Relaxed structures from a DFT study of Si on C's site at the stacking fault (4,1) on (0001) in SiC (P63mc); 4H polytype

They can include metastable forms, forms that only their symmetry keeps from distorting, and reference structures, such as a clean host or a free molecule. Many lattices were held, and may come from another functional. Learned potentials proposed many of the starting structures, and made any amorphous part.

A periodic cell with the fault and a point defect at one site (107 C and 109 Si atoms), relaxed in r2SCAN:
216
Lattice="9.2277 -5.3276 0 0 10.6552 0 0 0 22.6585" pbc="T T T"
Si 4.613 -2.664 0.002
Si 7.689 -2.664 0.002
Si -0.001 0 0.001
Si 3.075 0 0.002
Si 6.151 0 0.001
Si 9.227 0 0.002
Si 1.537 2.664 0.002
Si 4.613 2.664 0.003
Si 7.689 2.664 0.002
Si 3.075 5.328 0.001
Si 6.151 5.328 0.002
Si 1.537 7.992 0.002
C 9.227 -5.327 1.891
C 4.613 -2.663 1.892
C 7.688 -2.664 1.892
C 3.075 0.001 1.892
C 6.151 0 1.889
C 9.227 0 1.892
C 1.538 2.664 1.892
C 4.613 2.664 1.892
C 7.689 2.664 1.892
C 3.075 5.328 1.889
C 6.151 5.328 1.892
C 1.536 7.991 1.892
Si 6.15 -3.551 2.514
Si 9.227 -3.551 2.512
Si 1.537 -0.888 2.512
Si 4.614 -0.887 2.511
Si 7.687 -0.887 2.511
Si 3.076 1.777 2.514
Si 6.151 1.774 2.511
Si 9.227 1.775 2.514
Si 1.539 4.441 2.511
Si 4.612 4.441 2.511
Si 7.689 4.44 2.512
Si 3.075 7.102 2.511
C 6.15 -3.551 4.398
C 1.54 -0.889 4.396
C 4.617 -0.887 4.394
C 7.687 -0.885 4.394
C 0 1.778 4.396
C 3.077 1.777 4.398
C 6.15 1.773 4.394
C 1.54 4.442 4.394
C 4.61 4.44 4.394
C 7.687 4.438 4.396
C -0.001 7.102 4.398
C 3.076 7.1 4.394
Si 7.687 -4.438 5.022
Si 3.083 -1.781 5.017
Si 6.153 -1.775 5.028
Si 1.539 0.889 5.022
Si 4.613 0.887 5.028
Si 7.688 0.889 5.029
Si 6.143 3.547 5.017
Si -0.001 3.561 5.017
Si 3.074 3.552 5.028
Si 1.538 6.216 5.029
Si 4.614 6.214 5.029
Si 0 8.877 5.022
C 7.688 -4.439 6.911
C 3.094 -1.787 6.898
C 6.156 -1.776 6.922
C 1.539 0.889 6.911
C 4.612 0.884 6.922
C 7.688 0.891 6.922
C 6.134 3.541 6.898
C 0 3.572 6.898
C 3.072 3.551 6.922
C 1.54 6.219 6.922
C 4.616 6.212 6.922
C 0 8.878 6.911
Si 6.153 -3.553 7.546
Si 1.562 -0.902 7.504
Si 4.618 -0.891 7.544
Si 7.691 -0.883 7.544
Si 0 1.803 7.504
Si 3.074 1.775 7.546
Si 6.147 1.774 7.544
Si 1.537 4.444 7.544
Si 4.61 4.436 7.544
Si 7.666 4.426 7.504
Si 0 7.105 7.546
Si 3.081 7.102 7.544
C 6.152 -3.552 9.437
C 1.578 -0.911 9.371
C 4.618 -0.891 9.434
C 7.691 -0.884 9.434
C 0 1.822 9.371
C 3.076 1.775 9.437
C 6.148 1.774 9.434
C 1.538 4.444 9.434
C 4.611 4.436 9.434
C 7.65 4.416 9.371
C 0.001 7.103 9.437
C 3.081 7.101 9.434
Si 0 0 9.801
Si 4.614 -2.664 10.067
Si 7.685 -2.659 10.06
Si 3.083 0.001 10.06
Si 6.152 0 10.064
Si 1.543 2.669 10.06
Si 4.615 2.664 10.067
Si 7.688 2.657 10.06
Si 0.001 5.326 10.067
Si 3.077 5.327 10.063
Si 6.145 5.329 10.06
Si 1.541 7.984 10.06
C 4.609 -2.661 11.958
C 7.653 -2.601 11.958
Si 0 -0.001 11.95
C 3.15 0.001 11.958
C 6.152 0 11.955
C 7.655 2.599 11.958
C 1.576 2.726 11.958
C 4.62 2.667 11.958
C 0.001 5.321 11.958
C 3.077 5.327 11.955
C 6.079 5.328 11.958
C 1.574 7.927 11.958
Si 3.077 -1.776 12.589
Si 6.126 -1.747 12.586
Si 4.653 0.896 12.586
Si 7.678 0.85 12.586
Si 0.001 3.552 12.589
Si 3.103 3.58 12.586
Si 6.152 3.551 12.589
Si 1.551 6.178 12.586
Si 4.576 6.224 12.586
Si 7.482 -4.32 12.674
Si 1.747 1.008 12.674
Si 0 8.638 12.674
C 7.651 -4.417 14.542
C 3.074 -1.774 14.478
C 6.142 -1.772 14.481
C 1.578 0.911 14.541
C 4.623 0.894 14.481
C 7.692 0.877 14.481
C 0 3.549 14.478
C 3.086 3.556 14.481
C 6.155 3.553 14.478
C 1.537 6.205 14.481
C 4.606 6.222 14.481
C 0 8.834 14.542
Si 6.125 -3.537 15.148
Si 1.542 -0.89 15.117
Si 4.611 -0.881 15.113
Si 7.686 -0.895 15.113
Si 0.001 1.78 15.117
Si 3.103 1.791 15.148
Si 6.16 1.775 15.113
Si 1.543 4.433 15.113
Si 4.618 4.447 15.113
Si 7.686 4.438 15.117
Si 0 7.072 15.149
Si 3.068 7.103 15.113
C 6.137 -3.543 17.027
C 1.538 -0.888 17.008
C 4.611 -0.884 17.006
C 7.687 -0.892 17.006
C 0 1.776 17.008
C 3.09 1.784 17.027
C 6.157 1.776 17.006
C 1.54 4.435 17.006
C 4.616 4.444 17.006
C 7.69 4.44 17.008
C 0 7.087 17.028
C 3.071 7.104 17.006
Si 7.687 -4.438 17.635
Si 3.075 -1.775 17.634
Si 6.147 -1.771 17.642
Si 1.541 0.89 17.635
Si 4.62 0.89 17.642
Si 7.688 0.882 17.642
Si 0 3.55 17.635
Si 3.081 3.556 17.642
Si 6.153 3.553 17.635
Si 1.539 6.209 17.642
Si 4.607 6.217 17.642
Si 0 8.876 17.635
C 7.689 -4.439 19.525
C 3.076 -1.776 19.525
C 6.151 -1.773 19.53
C 1.538 0.889 19.526
C 4.616 0.888 19.529
C 7.687 0.886 19.53
C 0 3.553 19.525
C 3.076 3.554 19.529
C 6.151 3.552 19.525
C 1.539 6.214 19.53
C 4.611 6.215 19.53
C 0 8.879 19.525
Si 6.151 -3.551 20.148
Si 1.538 -0.888 20.147
Si 0 1.776 20.147
Si 3.076 1.777 20.148
Si 7.689 4.44 20.147
Si -0.001 7.103 20.148
Si 4.613 -0.887 20.15
Si 7.689 -0.888 20.151
Si 6.152 1.776 20.151
Si 1.537 4.439 20.151
Si 4.614 4.44 20.15
Si 3.075 7.104 20.151
C 6.151 -3.551 22.032
C 9.227 -3.551 22.031
C 1.537 -0.888 22.031
C 4.612 -0.888 22.033
C 7.689 -0.888 22.033
C 3.075 1.776 22.032
C 6.151 1.777 22.033
C 1.537 4.439 22.033
C 4.614 4.44 22.033
C 7.689 4.44 22.031
C -0.001 7.104 22.032
C 3.075 7.104 22.033

A periodic cell with the fault and a point defect at one site (107 C and 109 Si atoms), relaxed in r2SCAN:
216
Lattice="9.2277 -5.3276 0 0 10.6552 0 0 0 22.6585" pbc="T T T"
Si 4.614 -2.665 0.011
Si 7.691 -2.664 0.007
Si 0.001 0 0.007
Si 3.076 0 0.007
Si 6.153 0 0.011
Si 1.539 2.663 0.007
Si 4.615 2.663 0.007
Si 7.691 2.663 0.011
Si 0.001 5.327 0.011
Si 3.077 5.327 0.011
Si 6.153 5.328 0.011
Si 1.539 7.991 0.007
C 4.615 -2.664 1.899
C 7.691 -2.664 1.897
C 0.001 0 1.897
C 3.077 0 1.897
C 6.153 0 1.899
C 1.539 2.663 1.897
C 4.615 2.663 1.897
C 7.691 2.663 1.899
C 0.001 5.327 1.899
C 3.077 5.327 1.899
C 6.153 5.327 1.899
C 1.539 7.991 1.897
Si 6.153 -3.552 2.519
Si 1.539 -0.888 2.518
Si 4.615 -0.888 2.519
Si 7.691 -0.888 2.519
Si 0.001 1.775 2.518
Si 3.077 1.775 2.518
Si 6.153 1.775 2.519
Si 1.539 4.439 2.519
Si 4.615 4.439 2.519
Si 7.691 4.439 2.519
Si 0.001 7.103 2.519
Si 3.077 7.103 2.519
C 6.153 -3.553 4.402
C 1.539 -0.889 4.402
C 4.616 -0.889 4.403
C 7.691 -0.888 4.402
C 0.001 1.776 4.402
C 3.077 1.776 4.402
C 6.153 1.775 4.402
C 1.539 4.44 4.403
C 4.614 4.44 4.402
C 7.69 4.439 4.403
C 0 7.103 4.402
C 3.077 7.103 4.402
Si 7.69 -4.44 5.03
Si 3.077 -1.777 5.03
Si 6.155 -1.778 5.03
Si 1.539 0.888 5.03
Si 4.616 0.887 5.03
Si 7.691 0.887 5.033
Si 6.15 3.55 5.03
Si 0.001 3.552 5.03
Si 3.077 3.552 5.03
Si 1.539 6.218 5.03
Si 4.615 6.215 5.033
Si 0.001 8.878 5.03
C 3.079 -1.777 6.919
C 6.159 -1.78 6.917
C 1.539 0.888 6.92
C 4.616 0.886 6.919
C 7.69 0.888 6.925
C 6.146 3.548 6.917
C 0.001 3.553 6.919
C 3.076 3.553 6.919
C 9.226 3.551 6.919
C 1.539 6.222 6.917
C 4.614 6.215 6.925
C 7.689 6.213 6.919
Si 6.154 -3.554 7.546
Si 9.227 -3.551 7.538
Si 4.623 -0.893 7.533
Si 7.692 -0.889 7.546
Si 3.078 1.776 7.538
Si 6.151 1.774 7.546
Si 1.539 4.449 7.533
Si 4.612 4.439 7.546
Si 7.682 4.434 7.533
Si 0 7.105 7.546
Si 3.077 7.105 7.546
Si 1.538 9.765 7.538
C 9.226 -3.551 9.422
C 4.631 -0.898 9.409
C 7.694 -0.889 9.434
C 3.078 1.776 9.422
C 6.149 1.772 9.434
C 9.227 1.779 9.434
C 4.61 4.439 9.434
C 7.672 4.429 9.409
C 1.538 4.459 9.409
C 3.077 7.107 9.434
C 6.155 7.1 9.434
C 1.538 9.765 9.422
Si 3.1 -0.014 10.018
Si 1.538 2.691 10.017
Si 9.204 5.313 10.017
Si 4.619 -2.665 10.058
Si 7.692 -2.665 10.06
Si 6.155 -0.004 10.058
Si 4.612 2.662 10.06
Si 7.685 2.662 10.058
Si 0.002 5.332 10.058
Si 3.075 5.332 10.058
Si 6.148 5.324 10.058
Si 1.538 7.993 10.06
C 4.618 -2.666 11.948
C 3.117 -0.024 11.884
C 6.155 -0.004 11.948
C 1.538 2.71 11.883
C 7.685 2.662 11.948
C 0.001 5.332 11.948
C 3.075 5.332 11.948
C 6.148 5.324 11.948
C 9.187 5.304 11.884
C 7.69 -2.664 11.953
C 4.613 2.663 11.953
C 1.538 7.992 11.953
Si 1.538 0.888 12.307
Si 6.151 -1.776 12.582
Si 9.224 -1.77 12.574
Si 4.621 0.888 12.574
Si 7.69 0.888 12.575
Si 9.225 3.545 12.574
Si 3.08 3.557 12.574
Si 6.153 3.552 12.582
Si 1.538 6.214 12.582
Si 4.614 6.215 12.575
Si 7.683 6.216 12.574
Si 3.079 8.872 12.574
C 6.146 -1.773 14.475
C 9.191 -1.713 14.471
Si 1.538 0.887 14.453
C 4.687 0.888 14.472
C 7.69 0.888 14.464
C 9.191 3.488 14.472
C 3.113 3.614 14.472
C 6.158 3.555 14.475
C 1.538 6.208 14.475
C 4.614 6.215 14.464
C 7.617 6.215 14.471
C 3.112 8.816 14.471
Si 4.613 -0.888 15.113
Si 7.665 -0.857 15.103
Si 9.213 1.739 15.103
Si 6.191 1.781 15.103
Si 1.538 4.438 15.113
Si 7.69 4.44 15.113
Si 4.638 4.471 15.103
Si 3.091 7.067 15.103
Si 6.112 7.109 15.103
Si 9.02 -3.432 15.189
Si 3.283 1.895 15.189
Si 1.538 9.527 15.189
C 4.609 -0.885 17.009
C 7.683 -0.882 17.002
C 6.161 1.778 17.003
C 9.226 1.766 17.002
C 1.538 4.433 17.009
C 4.621 4.446 17.003
C 7.696 4.443 17.009
C 3.078 7.094 17.002
C 6.143 7.106 17.003
C 9.189 -3.529 17.06
C 3.116 1.798 17.059
C 1.538 9.722 17.06
Si 6.149 -1.774 17.635
Si 1.538 0.888 17.613
Si 7.69 0.888 17.639
Si 6.155 3.553 17.635
Si 1.538 6.212 17.635
Si 4.614 6.215 17.639
Si 9.219 -1.76 17.658
Si 4.633 0.887 17.658
Si 9.219 3.535 17.658
Si 3.085 3.568 17.658
Si 7.671 6.215 17.658
Si 3.086 8.863 17.658
C 3.085 -1.781 19.542
C 6.155 -1.778 19.528
C 1.538 0.888 19.516
C 4.623 0.883 19.542
C 7.69 0.887 19.53
C 6.15 3.55 19.528
C 9.22 3.547 19.542
C 0.001 3.561 19.542
C 3.076 3.561 19.542
C 1.539 6.218 19.528
C 4.614 6.215 19.53
C 7.682 6.21 19.542
Si 1.538 -0.889 20.148
Si 0 1.776 20.148
Si 3.077 1.776 20.148
Si 4.62 -0.891 20.161
Si 7.689 -0.886 20.157
Si 6.155 1.776 20.157
Si 1.539 4.446 20.161
Si 4.616 4.442 20.157
Si 7.685 4.436 20.161
Si -0.001 7.101 20.157
Si 3.078 7.101 20.157
Si 6.15 7.103 20.157
C 6.151 -3.551 22.04
C 1.539 -0.888 22.034
C 4.616 -0.889 22.042
C 7.689 -0.888 22.04
C 0.001 1.775 22.034
C 3.076 1.775 22.034
C 6.154 1.776 22.04
C 1.539 4.441 22.042
C 4.616 4.44 22.04
C 7.689 4.438 22.042
C 0.001 7.101 22.04
C 3.077 7.101 22.04

A periodic cell with the fault and a point defect at one site (107 C and 109 Si atoms), relaxed in r2SCAN:
216
Lattice="9.2277 -5.3276 0 0 10.6552 0 0 0 22.6585" pbc="T T T"
C 7.686 -2.661 1.883
C 0 0 1.885
C 3.075 -0.001 1.884
C 6.151 0 1.885
C 9.223 0.002 1.883
C 1.536 2.665 1.884
C 4.614 2.665 1.884
C 7.693 2.666 1.883
C 3.075 5.328 1.885
C 6.155 5.33 1.883
C 1.538 7.988 1.883
C 4.613 7.988 1.883
Si 6.151 -3.551 2.509
Si 9.222 -3.549 2.501
Si 4.613 -0.894 2.501
Si 7.688 -0.887 2.51
Si 3.075 1.776 2.504
Si 6.156 1.779 2.501
Si 1.532 4.443 2.501
Si 4.618 4.443 2.501
Si 7.691 4.441 2.509
Si -0.001 7.104 2.509
Si 3.075 7.102 2.51
Si 1.537 9.762 2.501
C 6.151 -3.552 4.396
C 9.216 -3.547 4.38
C 4.615 -0.9 4.38
C 7.688 -0.887 4.397
C 3.076 1.776 4.392
C 6.162 1.781 4.38
C 1.528 4.447 4.38
C 4.623 4.447 4.38
C 7.691 4.44 4.397
C 0 7.103 4.396
C 3.075 7.102 4.397
C 1.536 9.755 4.38
Si 6.153 -1.778 5.027
Si 9.227 -1.775 5.024
Si 1.513 0.874 4.987
Si 4.638 0.874 4.987
Si 7.692 0.888 5.027
Si 9.226 3.549 5.027
Si 3.076 3.58 4.987
Si 6.152 3.552 5.024
Si 1.536 6.218 5.027
Si 4.615 6.218 5.027
Si 7.687 6.216 5.027
Si 3.076 8.878 5.024
C 3.076 -1.777 6.922
C 6.154 -1.779 6.922
C 1.499 0.865 6.86
C 4.653 0.865 6.86
C 7.693 0.887 6.922
C 9.226 3.549 6.922
C -0.001 3.552 6.922
C 3.076 3.597 6.86
C 6.152 3.552 6.922
C 1.536 6.219 6.922
C 4.615 6.219 6.922
C 7.686 6.215 6.922
Si 3.076 1.776 7.282
Si 9.221 -3.55 7.546
Si 4.615 -0.895 7.546
Si 6.158 1.778 7.546
Si 1.533 4.444 7.546
Si 4.619 4.444 7.546
Si 1.537 9.76 7.546
Si 6.152 -3.552 7.55
Si 7.688 -0.887 7.551
Si 7.692 4.441 7.55
Si 0 7.103 7.55
Si 3.076 7.101 7.55
C 6.152 -3.552 9.44
C 9.155 -3.55 9.442
C 4.649 -0.952 9.442
C 7.684 -0.885 9.442
Si 3.076 1.775 9.432
C 6.225 1.778 9.442
C 7.696 4.443 9.442
C 1.5 4.502 9.442
C 4.652 4.501 9.442
C 0 7.103 9.44
C 3.076 7.096 9.442
C 1.503 9.703 9.442
Si 7.651 -2.656 10.071
Si 0 0 10.073
Si 6.152 0 10.073
Si 9.201 0.028 10.071
Si 7.728 2.672 10.071
Si 3.076 5.327 10.073
Si 6.179 5.356 10.071
Si 1.526 7.954 10.071
Si 4.626 7.954 10.071
Si 3.076 -0.24 10.161
Si 1.331 2.783 10.161
Si 4.821 2.783 10.16
C 7.682 -2.657 11.967
C 0.004 0.001 11.962
C 3.076 -0.046 12.029
C 6.149 0.002 11.962
C 9.218 0.004 11.967
C 1.499 2.686 12.029
C 4.654 2.686 12.029
C 7.699 2.67 11.967
C 3.077 5.323 11.962
C 6.162 5.331 11.967
C 1.54 7.98 11.967
C 4.612 7.98 11.967
Si 7.695 -4.433 12.592
Si 6.144 -1.776 12.592
Si 9.201 -1.761 12.629
Si 1.535 0.885 12.599
Si 4.618 0.885 12.599
Si 7.686 0.894 12.592
Si 3.076 3.556 12.599
Si 6.179 3.567 12.629
Si 1.535 6.208 12.592
Si 4.618 6.208 12.592
Si 3.076 8.848 12.629
Si 0.008 8.879 12.592
C 7.693 -4.438 14.48
C 6.148 -1.775 14.48
C 9.213 -1.768 14.504
C 1.537 0.887 14.485
C 4.615 0.887 14.485
C 7.687 0.89 14.48
C 3.076 3.552 14.485
C 6.167 3.56 14.504
C 1.538 6.211 14.48
C 4.615 6.211 14.48
C 0.004 8.88 14.48
C 3.076 8.861 14.504
Si 6.152 -3.552 15.109
Si 4.612 -0.891 15.115
Si 7.681 -0.883 15.121
Si -0.001 1.778 15.115
Si 3.076 1.775 15.111
Si 6.153 1.778 15.115
Si 1.535 4.439 15.115
Si 4.617 4.439 15.115
Si 7.7 4.445 15.12
Si 0.001 7.103 15.109
Si 3.076 7.092 15.12
Si 1.54 9.764 15.115
C 6.152 -3.552 17
C 1.538 -0.889 17.004
C 4.613 -0.888 17.004
C 7.685 -0.885 17.007
C 0 1.776 17.004
C 3.076 1.776 17.002
C 6.152 1.776 17.004
C 1.538 4.439 17.004
C 4.615 4.439 17.004
C 7.694 4.442 17.007
C 0 7.103 17
C 3.076 7.098 17.007
Si 7.691 -4.438 17.631
Si 6.15 -1.776 17.631
Si 9.226 -1.775 17.63
Si 1.538 0.888 17.63
Si 4.614 0.888 17.63
Si 7.689 0.889 17.631
Si 3.076 3.551 17.63
Si 6.153 3.552 17.63
Si 1.537 6.214 17.631
Si 4.615 6.214 17.631
Si 0.002 8.879 17.631
Si 3.076 8.877 17.629
C 7.69 -4.439 19.52
C 3.076 -1.776 19.519
C 6.151 -1.776 19.52
C 1.538 0.888 19.52
C 4.614 0.888 19.52
C 7.69 0.889 19.52
C -0.001 3.552 19.519
C 3.076 3.552 19.52
C 6.152 3.552 19.519
C 1.537 6.215 19.52
C 4.615 6.215 19.52
C 0.001 8.879 19.52
Si 6.152 -3.552 20.142
Si 1.538 -0.888 20.142
Si 4.613 -0.888 20.142
Si 7.689 -0.888 20.14
Si 0 1.776 20.142
Si 3.076 1.776 20.141
Si 6.152 1.776 20.142
Si 1.537 4.44 20.142
Si 4.614 4.44 20.142
Si 7.69 4.44 20.14
Si 0 7.103 20.142
Si 3.076 7.103 20.14
C 6.151 -3.552 22.024
C 9.227 -3.551 22.026
C 1.538 -0.888 22.026
C 4.613 -0.888 22.025
C 7.689 -0.887 22.023
C 3.075 1.776 22.025
C 6.152 1.777 22.026
C 1.537 4.44 22.025
C 4.614 4.44 22.026
C 7.69 4.44 22.023
C -0.001 7.104 22.024
C 3.075 7.103 22.023
Si 7.688 -2.662 22.652
Si -0.001 0 22.653
Si 3.075 0 22.653
Si 6.152 0 22.653
Si 9.225 0.001 22.653
Si 1.537 2.664 22.653
Si 4.613 2.664 22.653
Si 7.691 2.665 22.652
Si 3.075 5.328 22.653
Si 6.153 5.329 22.653
Si 1.538 7.99 22.653
Si 4.613 7.99 22.652

A periodic cell with the fault and a point defect at one site (107 C and 109 Si atoms), relaxed in r2SCAN:
216
Lattice="9.2277 -5.3276 0 0 10.6552 0 0 0 22.6585" pbc="T T T"
Si 7.686 -2.661 0.019
Si 3.076 -0.002 0.011
Si 6.153 -0.001 0.015
Si 9.223 0.001 0.019
Si 1.537 2.664 0.011
Si 4.615 2.664 0.011
Si 7.695 2.667 0.019
Si 3.076 5.328 0.015
Si 6.158 5.329 0.019
Si 1.539 7.985 0.02
Si 4.614 7.985 0.019
Si -0.001 10.654 0.015
C 7.687 -2.662 1.907
C 0 -0.001 1.904
C 3.076 0 1.902
C 6.152 -0.001 1.904
C 9.225 0 1.907
C 1.538 2.663 1.902
C 4.614 2.663 1.902
C 7.692 2.665 1.907
C 3.076 5.327 1.904
C 6.155 5.328 1.907
C 1.539 7.988 1.907
C 4.613 7.988 1.907
Si 6.152 -3.552 2.529
Si 4.614 -0.889 2.524
Si 7.688 -0.887 2.529
Si 0 1.776 2.524
Si 3.076 1.775 2.524
Si 6.152 1.776 2.524
Si 1.538 4.439 2.524
Si 4.615 4.439 2.524
Si 7.691 4.44 2.529
Si 0 7.103 2.529
Si 3.076 7.101 2.529
Si 1.538 9.766 2.524
C 6.151 -3.552 4.411
C 1.537 -0.888 4.408
C 4.614 -0.888 4.408
C 7.689 -0.888 4.411
C -0.001 1.775 4.408
C 3.076 1.776 4.407
C 6.152 1.776 4.408
C 1.538 4.44 4.408
C 4.614 4.44 4.408
C 7.69 4.44 4.411
C 0 7.103 4.411
C 3.075 7.103 4.411
Si 7.689 -4.44 5.039
Si 3.076 -1.776 5.036
Si 6.151 -1.776 5.039
Si 1.537 0.888 5.036
Si 4.614 0.888 5.036
Si 7.689 0.888 5.039
Si 0 3.551 5.036
Si 3.076 3.552 5.036
Si 6.151 3.551 5.036
Si 1.537 6.215 5.039
Si 4.614 6.215 5.039
Si 0 8.879 5.039
C 3.075 -1.774 6.924
C 6.152 -1.777 6.928
C 1.537 0.887 6.925
C 4.614 0.887 6.925
C 7.69 0.887 6.928
C 0.001 3.55 6.924
C 3.075 3.552 6.925
C 6.15 3.551 6.924
C 9.226 3.551 6.928
C 1.538 6.216 6.928
C 4.613 6.216 6.928
C 7.689 6.215 6.928
Si 9.227 -3.552 7.547
Si 1.537 -0.888 7.547
Si 4.614 -0.888 7.547
Si 7.693 -0.89 7.547
Si 3.075 1.776 7.545
Si 6.152 1.775 7.547
Si 1.537 4.44 7.547
Si 4.613 4.44 7.547
Si 7.686 4.437 7.547
Si 3.075 7.107 7.547
Si 6.151 -3.552 7.551
Si 0 7.103 7.552
C 6.152 -3.552 9.438
C 9.226 -3.554 9.43
C 4.616 -0.889 9.43
C 7.696 -0.892 9.429
C 3.076 1.775 9.429
C 6.153 1.774 9.43
C 1.539 4.441 9.43
C 4.613 4.441 9.43
C 7.683 4.435 9.429
C 0 7.103 9.438
C 3.076 7.111 9.429
C 1.536 9.767 9.43
Si 3.076 -0.002 10.05
Si 6.16 -0.006 10.046
Si 1.536 2.664 10.05
Si 4.615 2.664 10.05
Si 3.076 5.337 10.046
Si 9.219 5.322 10.046
Si 4.614 -2.662 10.061
Si 7.692 -2.666 10.061
Si 7.687 2.662 10.061
Si 0.002 5.326 10.061
Si 6.149 5.326 10.061
Si 1.538 7.994 10.061
C 4.615 -2.66 11.95
C 7.694 -2.668 11.95
C 3.076 -0.003 11.933
C 6.17 -0.011 11.922
C 1.537 2.664 11.933
C 4.616 2.664 11.933
C 7.686 2.66 11.95
C 0.005 5.325 11.949
C 3.076 5.347 11.922
C 6.147 5.325 11.95
C 9.21 5.316 11.922
C 1.537 7.996 11.95
Si 1.515 0.873 12.527
Si 4.638 0.873 12.527
Si 3.076 3.578 12.527
Si 3.076 -1.772 12.576
Si 6.158 -1.778 12.571
Si 7.694 0.882 12.571
Si 0.004 3.549 12.576
Si 6.148 3.548 12.576
Si 9.222 3.55 12.571
Si 1.54 6.221 12.571
Si 4.612 6.221 12.571
Si 7.686 6.21 12.571
C 1.5 0.864 14.391
C 4.653 0.864 14.391
C 3.077 3.596 14.391
C 3.077 -1.77 14.47
C 6.161 -1.778 14.46
C 7.696 0.881 14.46
C 0.007 3.547 14.47
C 6.146 3.547 14.47
C 9.22 3.549 14.46
C 1.541 6.222 14.46
C 4.612 6.222 14.46
C 7.685 6.208 14.46
Si 3.077 1.775 14.826
Si 6.152 -3.553 15.093
Si 9.223 -3.562 15.091
Si 4.625 -0.89 15.091
Si 7.696 -0.892 15.1
Si 6.158 1.766 15.091
Si 1.543 4.448 15.091
Si 4.61 4.448 15.091
Si 7.684 4.435 15.1
Si 0.001 7.103 15.093
Si 3.077 7.109 15.1
Si 1.528 9.766 15.091
C 6.153 -3.553 16.986
C 9.157 -3.56 16.994
C 4.657 -0.948 16.994
C 7.701 -0.895 16.998
Si 3.077 1.775 16.984
C 6.224 1.768 16.994
C 7.681 4.433 16.998
C 1.509 4.504 16.994
C 4.644 4.504 16.994
C 0.001 7.103 16.986
C 3.077 7.114 16.998
C 1.497 9.707 16.994
Si 3.077 -1.769 17.631
Si 6.18 -1.808 17.626
Si 7.731 0.879 17.626
Si 0.007 3.547 17.631
Si 6.146 3.547 17.631
Si 9.201 3.52 17.626
Si 7.65 6.206 17.626
Si 1.526 6.254 17.626
Si 4.628 6.254 17.626
Si 1.331 0.767 17.718
Si 4.822 0.767 17.718
Si 3.077 3.79 17.718
C 3.077 -1.768 19.53
C 6.161 -1.784 19.526
C 7.701 0.884 19.526
C 0.008 3.547 19.53
C 6.145 3.547 19.53
C 9.221 3.544 19.526
C 1.537 6.225 19.526
C 4.617 6.225 19.526
C 7.68 6.211 19.526
C 1.499 0.864 19.586
C 4.654 0.864 19.586
C 3.077 3.597 19.586
Si 3.077 1.775 20.135
Si 6.152 -3.553 20.158
Si 9.209 -3.553 20.176
Si 4.625 -0.906 20.176
Si 7.695 -0.891 20.151
Si 6.172 1.775 20.176
Si 7.686 4.436 20.152
Si 1.529 4.456 20.176
Si 4.624 4.456 20.176
Si 0.001 7.103 20.158
Si 3.077 7.108 20.152
Si 1.529 9.75 20.176
C 6.152 -3.552 22.044
C 7.689 -0.888 22.039
C 3.076 1.775 22.031
C 7.691 4.439 22.039
C 0 7.103 22.044
C 3.076 7.102 22.039
C 9.219 -3.549 22.054
C 4.616 -0.898 22.054
C 6.161 1.779 22.054
C 1.531 4.445 22.054
C 4.622 4.445 22.054
C 1.537 9.757 22.054
